Relaxed structures from a DFT study of the gas-phase reaction WCl5 + SiH(OSiH3)3 → W(Si(OSiH3)3)Cl4 + HCl; second reactant: a molecular model of a hydride, surface modeled: silica

They can include metastable forms and fragments. Learned potentials proposed many of the starting structures.

A free molecule (4 Cl, 9 H, 3 O, 4 Si and 1 W atoms, doublet), relaxed in ωB97X-D3(BJ):
21
pbc="F F F"
W -1.072 1.97 -0.578
Cl -1.53 0.68 -2.429
Cl -0.808 3.753 -1.936
Cl 0.175 3.056 1.015
Cl -3.051 1.808 0.5
Si 0.407 -2.021 -2.381
H -0.957 -2.449 -1.986
H 1.32 -3.188 -2.339
H 0.402 -1.436 -3.74
O 0.987 -0.928 -1.29
Si 0.642 0.24 -0.247
O 1.932 0.401 0.689
Si 2.497 0.947 2.142
H 3.557 -0.002 2.565
H 3.075 2.3 1.985
H 1.405 0.948 3.143
O -0.756 -0.039 0.616
Si -1.847 -1.252 0.988
H -2.866 -1.34 -0.078
H -1.056 -2.504 1.062
H -2.456 -0.944 2.298

The reactants' complex (5 Cl, 10 H, 3 O, 4 Si and 1 W atoms, doublet), relaxed in ωB97X-D3(BJ):
23
pbc="F F F"
W 2.077 0.811 1.826
Cl 3.287 0.319 -0.034
Cl 3.689 1.91 2.927
Cl 0.439 1.027 3.388
Cl 1.34 2.754 0.776
Cl 2.661 -1.219 2.779
Si 0.644 -1.949 0.385
H 0.036 -2.709 1.494
H 2.055 -2.278 0.153
H -0.11 -2.153 -0.873
O 0.489 -0.279 0.724
Si -0.927 0.516 0.216
H -1.26 1.589 1.143
O -2.064 -0.632 0.286
Si -2.999 -1.599 -0.67
H -2.6 -1.45 -2.09
H -2.806 -3.003 -0.234
H -4.416 -1.203 -0.495
O -0.718 0.986 -1.305
Si 0.124 1.942 -2.357
H 1.568 1.626 -2.28
H -0.121 3.37 -2.05
H -0.39 1.625 -3.711
